Relaxed point defects in Y3AlO6 (R-3)

Each is one defect in a periodic cell, named by the atoms that it adds and removes. Nearby atoms may have rearranged, and its site needn't be the most stable one. Unless it was free, the lattice is the bulk crystal's, which may come from another functional.

One O vacancy (Al8O47Y24, charge -2, atomic moments summing to 1.3 μB), loosely relaxed in r2SCAN:
79
Lattice="0 0 -10.5756 -9.2453 5.3378 -3.5252 9.2453 5.3378 -3.5252" pbc="T T T"
O 0.576 9.253 -16.499
Y -1.425 8.941 -15.466
O 5.239 6.459 -14.828
O 2.928 8.245 -14.842
Al 0.01 5.338 -14.09
O 3.99 4.227 -13.359
O -5.298 4.253 -13.343
O -0.983 9.181 -13.31
O 7.686 5.553 -13.113
O 0.596 3.894 -12.925
O -1.552 5.549 -12.934
O 0.971 6.541 -12.926
Y -3.786 5.857 -12.704
Y 5.516 5.864 -12.678
Y 2.361 8.304 -12.701
Al 0.029 10.622 -12.384
Al -4.639 2.683 -12.328
Y -1.433 3.516 -11.952
Y 2.307 4.982 -11.947
Y -7.035 5.067 -11.916
Y -0.856 7.443 -11.938
O -5.582 6.78 -11.726
O 3.67 6.758 -11.701
O -3.077 7.792 -11.723
O 2.945 2.882 -11.312
O -3.599 4.007 -11.307
O 5.625 3.956 -11.323
O 0.657 9.08 -11.297
O -1.035 4.025 -9.845
O -7.479 5.006 -9.763
O 1.68 5.134 -9.848
O -0.646 6.899 -9.807
O 0.953 1.25 -9.572
O -4.027 6.561 -9.427
O 5.16 6.587 -9.389
O 3.072 8.231 -9.416
Y 2.281 3.004 -9.155
Y -3.159 4.464 -9.173
Y 6.103 4.52 -9.24
Y 0.855 8.519 -9.195
Al -0.012 5.339 -8.81
Y -6.049 6.201 -8.457
Y 3.188 6.184 -8.427
Y -2.344 7.683 -8.426
Y -0.843 2.056 -8.311
O -0.959 9.447 -8.266
O -3.114 2.478 -8.194
O -5.204 4.118 -8.179
O 4.05 4.121 -8.223
O 0.646 3.864 -7.811
O -1.685 5.594 -7.778
O 7.578 5.57 -7.81
O 1.036 6.695 -7.782
Al 4.631 2.689 -7.065
Al -4.626 2.68 -7.035
O -5.647 6.671 -6.319
O 3.58 6.676 -6.304
O -2.935 7.782 -6.302
O 3.104 2.9 -5.906
O -3.672 3.921 -5.884
O 5.578 3.91 -5.893
Y 0.82 3.19 -5.707
Y 6.934 5.694 -5.688
Y 1.426 7.174 -5.661
Y -2.262 5.676 -5.646
Al -4.62 7.997 -5.281
Y -2.327 2.332 -4.967
Y -5.479 4.818 -4.9
Y 3.754 4.819 -4.896
O -7.705 5.116 -4.736
O 1.547 5.148 -4.667
O -0.577 6.811 -4.663
O -0.96 4.131 -4.607
O 1.033 1.353 -4.306
O -3.983 6.428 -4.261
O -2.963 2.459 -2.782
Y 1.438 1.819 -2.165
O -0.583 1.443 -1.27
Al -0.01 0.025 -0.07

One O vacancy (Al8O47Y24, charge -4), loosely relaxed in r2SCAN:
79
Lattice="0 0 -10.5756 -9.2453 5.3378 -3.5252 9.2453 5.3378 -3.5252" pbc="T T T"
Al -4.573 8.003 -15.837
Y -1.352 9.046 -15.485
O 2.87 8.29 -14.877
O -3.962 6.438 -14.787
O 5.142 6.508 -14.763
Al 0.014 5.338 -14.082
O -5.294 4.26 -13.35
O 3.987 4.242 -13.331
O 7.626 5.542 -13.347
O -0.924 9.134 -13.244
O 0.991 6.523 -12.983
O 0.586 3.944 -12.854
O -1.561 5.55 -12.949
Y -3.8 5.858 -12.663
Y 2.362 8.321 -12.678
Y 5.531 5.86 -12.625
Al -4.678 2.721 -12.301
Y -1.44 3.527 -11.954
Y 2.312 5.02 -11.924
Y -7.14 5.092 -11.928
Y -0.794 7.423 -11.882
O -5.612 6.776 -11.725
O 3.675 6.773 -11.677
O -3.067 7.772 -11.66
O 3.009 2.935 -11.276
O 5.67 3.945 -11.339
O -3.631 4.034 -11.262
O 0.868 8.638 -11.171
O -1.053 4.028 -9.862
O 0.981 1.285 -9.753
O 1.695 5.116 -9.824
O -7.473 5.039 -9.706
O -0.684 6.816 -9.733
O -4.05 6.554 -9.404
O 5.169 6.57 -9.424
O 3.137 8.197 -9.3
Y 2.297 2.996 -9.165
Y 6.15 4.499 -9.217
Y -3.168 4.465 -9.139
Y 0.891 8.422 -9.113
Al -0.034 5.286 -8.783
Y -0.83 1.969 -8.414
Y 3.231 6.15 -8.4
Y -6.073 6.23 -8.393
Y -2.345 7.668 -8.42
O -0.955 9.424 -8.376
O -3.103 2.487 -8.181
O 4.072 4.098 -8.224
O -5.201 4.127 -8.11
O 0.598 3.778 -7.834
O -1.699 5.541 -7.721
O 1.052 6.572 -7.742
O 7.166 5.596 -7.648
Al -4.613 2.678 -6.998
Al 4.626 2.688 -7.038
Al -0.109 0.169 -6.424
O -5.571 6.676 -6.256
O 3.58 6.662 -6.285
O -2.931 7.776 -6.311
O 0.603 9.203 -6.135
O 3.094 2.92 -5.951
O -3.642 3.909 -5.846
O 5.528 3.879 -5.791
Y 0.85 3.192 -5.694
Y 1.42 7.167 -5.659
Y -2.269 5.701 -5.595
Y 6.856 5.702 -5.566
Y -2.362 2.276 -4.869
Y -5.47 4.815 -4.892
Y 3.735 4.818 -4.853
O -7.691 5.111 -4.838
O 1.538 5.133 -4.673
O -0.565 6.818 -4.665
O -0.953 4.107 -4.624
O 1.272 1.702 -4.183
O -3.011 2.515 -2.709
Y 1.49 1.877 -2.096
O -0.581 1.461 -1.357
Al 0 0.008 -0.199

One O vacancy (Al8O47Y24, charge -3, atomic moments summing to 0.5 μB), loosely relaxed in r2SCAN:
79
Lattice="0 0 -10.5756 -9.2453 5.3378 -3.5252 9.2453 5.3378 -3.5252" pbc="T T T"
Al -4.568 8.013 -15.837
Y -1.347 9.003 -15.491
O 2.876 8.283 -14.872
O -3.959 6.449 -14.788
O 5.148 6.497 -14.786
Al 0.008 5.345 -14.073
O -5.294 4.261 -13.352
O 3.986 4.242 -13.342
O 7.635 5.551 -13.276
O -0.979 9.175 -13.255
O 0.985 6.537 -12.982
O 0.586 3.942 -12.858
O -1.557 5.56 -12.932
Y -3.796 5.856 -12.664
Y 5.501 5.865 -12.683
Y 2.367 8.32 -12.673
Al -4.675 2.72 -12.306
Y -7.113 5.066 -11.951
Y -1.439 3.529 -11.948
Y 2.304 5.021 -11.929
Y -0.799 7.436 -11.876
O -5.619 6.774 -11.722
O 3.677 6.771 -11.689
O -3.076 7.772 -11.663
O 3.021 2.943 -11.282
O -3.627 4.031 -11.259
O 5.699 3.993 -11.344
O 0.852 8.676 -11.186
O -1.051 4.008 -9.848
O 1.69 5.112 -9.826
O 0.985 1.279 -9.718
O -7.476 5.052 -9.721
O -0.684 6.819 -9.743
O -4.048 6.549 -9.403
O 5.185 6.561 -9.435
O 3.134 8.197 -9.313
Y 2.311 2.998 -9.181
Y 6.102 4.48 -9.187
Y -3.167 4.464 -9.137
Y 0.887 8.434 -9.12
Al -0.029 5.282 -8.785
Y -0.824 1.993 -8.409
Y -6.064 6.229 -8.384
Y 3.22 6.161 -8.407
Y -2.344 7.667 -8.42
O -0.962 9.432 -8.356
O -3.086 2.455 -8.195
O 4.06 4.1 -8.213
O -5.191 4.118 -8.121
O 0.612 3.748 -7.829
O -1.69 5.54 -7.724
O 7.171 5.602 -7.674
O 1.048 6.57 -7.749
Al -4.608 2.668 -7.005
Al 4.619 2.676 -7.031
Al -0.06 0.129 -6.374
O -5.57 6.681 -6.258
O 3.578 6.663 -6.292
O -2.92 7.787 -6.303
O 0.603 9.195 -6.134
O 3.087 2.908 -5.943
O -3.642 3.905 -5.858
O 5.53 3.875 -5.801
Y 0.841 3.203 -5.669
Y 1.424 7.16 -5.662
Y -2.271 5.699 -5.603
Y 6.863 5.696 -5.591
Y -5.469 4.819 -4.898
Y 3.733 4.811 -4.871
Y -2.375 2.3 -4.848
O -7.69 5.116 -4.825
O 1.532 5.131 -4.671
O -0.568 6.826 -4.666
O -0.964 4.118 -4.611
O 1.256 1.679 -4.193
O -3.007 2.516 -2.707
Y 1.486 1.874 -2.103
O -0.585 1.458 -1.332
Al -0.002 0.012 -0.181

One O vacancy (Al8O47Y24, charge -1, atomic moments summing to 0.7 μB), loosely relaxed in r2SCAN:
79
Lattice="0 0 -10.5756 -9.2453 5.3378 -3.5252 9.2453 5.3378 -3.5252" pbc="T T T"
O 0.579 9.235 -16.497
Y -1.422 8.928 -15.46
O 5.253 6.453 -14.835
O 2.94 8.234 -14.844
Al 0 5.35 -14.084
O -5.271 4.235 -13.361
O 3.985 4.227 -13.358
O -0.983 9.186 -13.295
O 7.677 5.549 -13.093
O 0.591 3.893 -12.94
O -1.549 5.551 -12.934
O 0.967 6.553 -12.925
Y -3.774 5.861 -12.716
Y 5.497 5.857 -12.686
Y 2.34 8.327 -12.715
Al -4.62 2.669 -12.337
Al 0.008 10.594 -12.333
Y -1.431 3.517 -11.951
Y -6.971 5.003 -11.97
Y 2.296 4.991 -11.954
Y -0.856 7.441 -11.924
O -5.592 6.772 -11.728
O 3.656 6.775 -11.719
O -3.077 7.785 -11.721
O 2.93 2.875 -11.325
O -3.595 4.009 -11.314
O 5.629 3.961 -11.32
O 0.669 9.1 -11.286
O -1.04 4.007 -9.828
O -7.555 5.078 -9.838
O 1.676 5.114 -9.842
O -0.634 6.897 -9.8
O 0.938 1.226 -9.417
O -4.035 6.567 -9.424
O 5.166 6.581 -9.407
O 3.071 8.231 -9.417
Y 2.314 3 -9.189
Y -3.178 4.48 -9.183
Y 6.1 4.512 -9.231
Y 0.86 8.517 -9.173
Al -0.002 5.322 -8.801
Y -6.059 6.204 -8.468
Y -0.892 2.098 -8.361
Y 3.197 6.182 -8.428
Y -2.338 7.681 -8.424
O -0.951 9.447 -8.251
O -3.109 2.478 -8.206
O -5.221 4.124 -8.201
O 4.052 4.112 -8.228
O 0.664 3.777 -7.799
O -1.673 5.577 -7.779
O 7.596 5.57 -7.804
O 1.039 6.66 -7.777
Al 4.631 2.686 -7.066
Al -4.636 2.681 -7.045
O -5.654 6.672 -6.334
O 3.587 6.671 -6.305
O -2.935 7.784 -6.304
O 3.083 2.9 -5.919
O -3.669 3.917 -5.907
O 5.582 3.909 -5.896
Y 0.833 3.232 -5.662
Y -2.269 5.681 -5.652
Y 6.954 5.688 -5.671
Y 1.424 7.156 -5.662
Al -4.618 7.999 -5.291
Y -2.327 2.331 -4.964
Y -5.472 4.82 -4.916
Y 3.769 4.821 -4.9
O -7.695 5.132 -4.682
O 1.548 5.149 -4.657
O -0.579 6.806 -4.662
O -0.962 4.134 -4.624
O 1.012 1.355 -4.325
O -3.99 6.434 -4.268
O -2.941 2.448 -2.785
Y 1.435 1.815 -2.177
O -0.561 1.451 -1.215
Al -0.006 0.019 -0.032

One O vacancy (Al8O47Y24), loosely relaxed in r2SCAN:
79
Lattice="0 0 -10.5756 -9.2453 5.3378 -3.5252 9.2453 5.3378 -3.5252" pbc="T T T"
O 0.585 9.227 -16.481
Y -1.431 8.869 -15.481
O 2.954 8.229 -14.84
Al 0.001 5.342 -14.096
O -5.265 4.233 -13.361
O 3.982 4.229 -13.36
O -1.025 9.291 -13.341
O 0.584 3.888 -12.951
O 7.703 5.562 -12.951
O -1.547 5.557 -12.948
O 0.965 6.562 -12.944
Y -3.775 5.863 -12.718
Y 5.479 5.855 -12.717
Y 2.347 8.326 -12.714
Al -4.622 2.668 -12.335
Al 0.019 10.615 -12.312
Y -1.433 3.532 -11.956
Y -6.965 5.003 -11.957
Y 2.284 4.993 -11.956
Y -0.85 7.464 -11.943
O -5.587 6.772 -11.726
O 3.666 6.768 -11.722
O -3.076 7.787 -11.721
O 2.946 2.889 -11.319
O -3.59 4.009 -11.316
O 5.658 4.002 -11.315
O 0.648 9.105 -11.298
O -1.03 4.013 -9.835
O -7.554 5.082 -9.825
O 1.676 5.11 -9.834
O -0.64 6.906 -9.821
O 0.957 1.23 -9.427
O -4.04 6.562 -9.421
O 5.206 6.564 -9.424
O 3.076 8.224 -9.426
Y 2.336 3.002 -9.19
Y -3.188 4.484 -9.192
Y 6.067 4.486 -9.198
Y 0.853 8.522 -9.176
Al 0 5.342 -8.81
Y -0.862 2.163 -8.441
Y -6.058 6.201 -8.45
Y 3.19 6.194 -8.437
Y -2.342 7.679 -8.432
O -3.081 2.451 -8.219
O -5.205 4.117 -8.203
O 4.047 4.115 -8.21
O -0.964 9.451 -8.202
O 0.646 3.771 -7.797
O -1.676 5.573 -7.792
O 7.579 5.586 -7.814
O 1.036 6.668 -7.784
Al -4.622 2.671 -7.054
Al 4.623 2.67 -7.054
O -5.664 6.671 -6.322
O 3.594 6.668 -6.312
O -2.945 7.781 -6.309
O 3.072 2.891 -5.912
O -3.669 3.907 -5.908
O 5.583 3.904 -5.906
Y 0.833 3.196 -5.672
Y -2.279 5.672 -5.669
Y 6.962 5.673 -5.67
Y 1.438 7.148 -5.664
Al -4.621 8.004 -5.29
Y -2.351 2.353 -4.922
Y -5.478 4.819 -4.915
Y 3.768 4.812 -4.911
O -0.968 4.116 -4.659
O -7.702 5.123 -4.682
O 1.542 5.121 -4.678
O -0.581 6.789 -4.676
O 1.01 1.351 -4.3
O -3.986 6.441 -4.27
O 5.264 6.437 -4.268
O -2.942 2.445 -2.776
Y 1.431 1.813 -2.149
O -0.584 1.451 -1.157
Al 0 0.005 -0.003

One O vacancy (Al8O47Y24, charge +1, atomic moments summing to 0.5 μB), loosely relaxed in r2SCAN:
79
Lattice="0 0 -10.5756 -9.2453 5.3378 -3.5252 9.2453 5.3378 -3.5252" pbc="T T T"
O 0.588 9.222 -16.494
Y -1.425 8.865 -15.473
O 2.96 8.233 -14.834
Al 0 5.346 -14.1
O -5.277 4.241 -13.365
O 3.99 4.235 -13.351
O -1.001 9.344 -13.325
O 0.579 3.889 -12.968
O -1.555 5.559 -12.965
O 7.71 5.557 -12.932
O 0.964 6.559 -12.948
Y -3.787 5.87 -12.731
Y 5.481 5.854 -12.708
Y 2.36 8.312 -12.717
Al -4.63 2.677 -12.333
Al 0.064 10.515 -12.208
Y -1.444 3.543 -11.976
Y -6.967 4.996 -11.953
Y 2.285 4.993 -11.954
Y -0.854 7.443 -11.938
O -5.591 6.769 -11.707
O 3.67 6.77 -11.714
O -3.069 7.785 -11.726
O 2.931 2.883 -11.331
O -3.592 4.016 -11.324
O 5.668 4.003 -11.302
O 0.664 9.06 -11.261
O -1.037 4.014 -9.85
O -7.617 5.085 -9.817
O 1.669 5.098 -9.826
O -0.639 6.896 -9.819
O 0.964 1.225 -9.422
O -4.046 6.575 -9.417
O 5.224 6.567 -9.416
O 3.08 8.22 -9.413
Y 2.352 2.996 -9.199
Y -3.208 4.496 -9.197
Y 6.063 4.48 -9.192
Y 0.858 8.5 -9.135
Al -0.002 5.348 -8.811
Y -0.863 2.198 -8.54
Y -6.059 6.205 -8.463
Y 3.199 6.186 -8.434
Y -2.342 7.682 -8.432
O -3.063 2.458 -8.199
O -5.211 4.12 -8.206
O 4.048 4.111 -8.214
O -0.97 9.461 -8.207
O 7.631 5.64 -7.859
O 0.623 3.735 -7.796
O -1.679 5.564 -7.799
O 1.039 6.644 -7.773
Al 4.628 2.676 -7.057
Al -4.623 2.673 -7.046
O -5.69 6.68 -6.346
O 3.598 6.671 -6.307
O -2.945 7.791 -6.309
O 3.078 2.909 -5.902
O -3.677 3.918 -5.901
O 5.598 3.919 -5.925
Y 0.867 3.255 -5.673
Y -2.285 5.687 -5.677
Y 6.972 5.684 -5.674
Y 1.444 7.15 -5.66
Y -2.387 2.39 -4.878
Y -5.496 4.833 -4.92
Y 3.793 4.827 -4.9
O -0.967 4.109 -4.686
O -7.718 5.133 -4.695
O 1.552 5.119 -4.68
O -0.577 6.786 -4.675
O 0.957 1.352 -4.359
O -4.001 6.449 -4.284
O 5.29 6.443 -4.266
Al -9.244 5.337 -3.528
O -2.963 2.454 -2.789
Y 1.415 1.813 -2.169
Al 4.619 2.67 -1.768
O -0.594 1.469 -1.135
